Relaxed structures: HfNi6Ga6

In HfNi6Ga6, one Ga atom in 12 (site 3 of 3) was replaced by Zn or Ge. All runs used one cell of 26 atoms, in which the atoms and the lattice relaxed.

HfNi6Ga6 (C2/m), relaxed in r2SCAN:
{"group": "C2/m", "cell": {"a": 9.453, "b": 8.475, "c": 4.926, "beta": 121.33}, "sites": [["Ga", "4g", 0, 0.3422, 0], ["Ga", "4h", 0, 0.179, 0.5], ["Ga", "4i", 0.1606, 0.5, 0.6606], ["Hf", "2a", 0, 0, 0], ["Ni", "4e", 0.25, 0.25, 0], ["Ni", "4f", 0.25, 0.25, 0.5], ["Ni", "4i", 0.2384, 0, 0.7386]]}

HfNi6Ga6 (C2/m), relaxed in PBEsol:
{"group": "C2/m", "cell": {"a": 9.425, "b": 8.459, "c": 4.91, "beta": 121.32}, "sites": [["Ga", "4g", 0, 0.3417, 0], ["Ga", "4h", 0, 0.1782, 0.5], ["Ga", "4i", 0.1614, 0.5, 0.6614], ["Hf", "2a", 0, 0, 0], ["Ni", "4e", 0.25, 0.25, 0], ["Ni", "4f", 0.25, 0.25, 0.5], ["Ni", "4i", 0.2385, 0, 0.7387]]}

HfNi6Ga6 (C2/m), relaxed in HSE06:
{"group": "C2/m", "cell": {"a": 9.498, "b": 8.485, "c": 4.916, "beta": 121.09}, "sites": [["Ga", "4g", 0, 0.3423, 0], ["Ga", "4h", 0, 0.1802, 0.5], ["Ga", "4i", 0.1624, 0.5, 0.6624], ["Hf", "2a", 0, 0, 0], ["Ni", "4e", 0.25, 0.25, 0], ["Ni", "4f", 0.25, 0.25, 0.5], ["Ni", "4i", 0.2377, 0, 0.7379]]}

Zn substituting for Ga (site 3 of 3) in HfNi6Ga6 (C2/m), 1 in 12, relaxed in r2SCAN:
26
Lattice="-2.4567 4.0432 4.2283 2.4567 -4.0432 4.2283 7.3818 4.0503 4.2283" pbc="T T T"
Ni -1.225 2.018 2.112
Ga 0.043 0 2.884
Ga 2.459 -1.303 4.205
Ga 2.461 1.307 4.205
Ni 0 2.109 4.231
Ni 4.921 2.117 4.229
Hf -2.432 4.037 4.241
Hf 2.438 4.053 4.241
Ga 4.917 0.012 5.563
Ga 4.922 4.049 5.745
Zn 0.003 4.045 5.778
Ni 3.684 -1.992 6.333
Ni 6.151 -1.989 6.336
Ni 1.236 1.995 6.333
Ni 3.688 2.029 6.34
Ni 6.152 2.029 6.343
Ni 3.692 6.068 6.343
Ga 2.46 0.002 6.966
Ga 7.379 0.005 6.961
Ga 2.42 4.047 7.112
Ga 4.92 2.753 8.45
Ga 4.924 5.344 8.45
Ni 2.462 1.938 8.459
Ni 7.38 1.936 8.458
Ga 7.384 4.042 9.792
Ni 6.15 6.043 10.565

Zn substituting for Ga (site 3 of 3) in HfNi6Ga6 (C2/m), 1 in 12, relaxed in PBEsol:
26
Lattice="-2.4486 4.0323 4.2208 2.4486 -4.0323 4.2208 7.3561 4.0385 4.2208" pbc="T T T"
Ni -1.221 2.011 2.109
Ga 0.041 0.001 2.874
Ga 2.45 -1.307 4.199
Ga 2.453 1.31 4.199
Ni 0 2.104 4.224
Ni 4.904 2.109 4.222
Hf -2.422 4.024 4.234
Hf 2.427 4.044 4.234
Ga 4.9 0.012 5.557
Ga 4.905 4.037 5.725
Zn 0.003 4.034 5.762
Ni 3.672 -1.987 6.323
Ni 6.129 -1.985 6.325
Ni 1.23 1.99 6.323
Ni 3.675 2.024 6.329
Ni 6.131 2.024 6.331
Ni 3.679 6.05 6.331
Ga 2.451 0.002 6.957
Ga 7.354 0.005 6.956
Ga 2.413 4.035 7.095
Ni 2.453 1.932 8.445
Ni 7.355 1.932 8.442
Ga 4.903 2.74 8.435
Ga 4.906 5.334 8.435
Ga 7.358 4.029 9.778
Ni 6.129 6.026 10.546

Zn substituting for Ga (site 3 of 3) in HfNi6Ga6 (C2/m), 1 in 12, relaxed in HSE06:
26
Lattice="-2.4485 4.0844 4.2282 2.4485 -4.0844 4.2282 7.362 4.0945 4.2282" pbc="T T T"
Ga 0.036 -0.004 2.884
Ga 2.454 -1.325 4.211
Ga 2.451 1.33 4.211
Ni 0 2.126 4.229
Ni 4.907 2.154 4.229
Hf -2.437 4.087 4.235
Hf 2.445 4.087 4.235
Ga 0.004 -0.007 5.561
Ga 4.901 0.013 5.561
Zn 0.004 4.087 5.781
Ga 4.909 4.092 5.765
Ni 1.227 -2.045 6.338
Ni 3.672 -2.012 6.337
Ni 6.132 -2.008 6.341
Ni 1.233 2.017 6.337
Ni 3.678 2.05 6.338
Ni 6.134 2.051 6.341
Ni 3.685 6.133 6.341
Ga 7.358 0.008 6.939
Ga 2.453 0.003 6.962
Ga 2.421 4.093 7.112
Ni 7.36 1.946 8.457
Ni 2.456 1.963 8.457
Ga 4.905 2.764 8.45
Ga 4.914 5.42 8.45
Ni 6.135 6.107 10.569

Ge substituting for Ga (site 3 of 3) in HfNi6Ga6 (C2/m), 1 in 12, relaxed in r2SCAN:
26
Lattice="-2.4611 4.022 4.2546 2.4611 -4.022 4.2546 7.3897 4.0259 4.2546" pbc="T T T"
Ni 1.236 -1.976 2.132
Ni 1.242 1.976 2.137
Ni 0.004 2.106 4.249
Ga 2.459 -1.285 4.28
Ga 2.466 1.287 4.28
Ni 4.923 2.107 4.252
Hf 2.468 4.021 4.253
Ga -0.005 0.007 5.603
Ga 4.93 -0.005 5.603
Ge 0.002 4.023 5.713
Ga 4.927 4.025 5.768
Ni 1.222 2.048 6.392
Ni 3.699 2.013 6.385
Ni 6.159 2.014 6.379
Ni 1.228 6 6.387
Ni 6.155 6.037 6.385
Ga 2.463 0.001 6.949
Ga 7.388 0.003 6.975
Ga 2.502 4.024 7.184
Ga 7.352 4.026 7.184
Hf 9.847 0.007 8.507
Ni 2.461 1.918 8.504
Ni 7.392 1.921 8.506
Ga 4.929 2.732 8.517
Ga 4.925 5.318 8.517
Ni 6.156 2.014 10.634

Ge substituting for Ga (site 3 of 3) in HfNi6Ga6 (C2/m), 1 in 12, relaxed in PBEsol:
26
Lattice="-2.4526 4.0124 4.2453 2.4526 -4.0124 4.2453 7.3647 4.0167 4.2453" pbc="T T T"
Hf -0.001 0.002 0.001
Ni 1.231 -1.973 2.126
Ni 1.236 1.972 2.13
Ni 0.003 2.102 4.24
Ni 4.907 2.101 4.243
Hf 2.457 4.013 4.247
Ga 2.451 -1.287 4.265
Ga 2.457 1.289 4.265
Ga -0.005 0.008 5.596
Ga 4.913 -0.005 5.596
Ge 0.002 4.013 5.701
Ga 4.91 4.016 5.749
Ni 1.22 2.042 6.375
Ni 3.686 2.008 6.369
Ni 6.138 2.009 6.365
Ni 1.225 5.987 6.372
Ni 6.135 6.023 6.369
Ga 2.454 0.001 6.942
Ga 7.363 0.003 6.97
Ga 2.489 4.014 7.166
Ga 7.331 4.017 7.166
Ni 2.453 1.912 8.485
Ni 7.367 1.918 8.489
Ga 4.912 2.721 8.497
Ga 4.909 5.311 8.497
Ni 6.136 2.009 10.611

Ge substituting for Ga (site 3 of 3) in HfNi6Ga6 (C2/m), 1 in 12, relaxed in HSE06:
26
Lattice="-2.4575 4.0362 4.271 2.4575 -4.0362 4.271 7.3808 4.0413 4.271" pbc="T T T"
Ni 1.235 -1.984 2.146
Ni 1.244 1.984 2.144
Ga 2.458 -1.305 4.295
Ga 2.461 1.307 4.295
Ni -0.004 2.128 4.268
Ni 4.924 2.12 4.268
Hf -2.456 4.035 4.27
Ga -0.003 0.006 5.621
Ga 4.922 -0.004 5.621
Ge 0.002 4.038 5.748
Ga 4.921 4.04 5.798
Ni 3.695 2.021 6.403
Ni 6.152 2.024 6.405
Ni 1.218 2.055 6.415
Ni 1.227 6.023 6.417
Ni 3.691 6.056 6.405
Ga 2.46 0.001 6.966
Ga 7.379 0.004 6.996
Ga 2.488 4.033 7.212
Ga 7.354 4.047 7.212
Hf 4.918 0.004 8.541
Ni 2.466 1.911 8.539
Ni 7.376 1.924 8.539
Ga 4.921 2.732 8.551
Ga 4.922 5.349 8.551
Ni 8.605 2.023 10.674
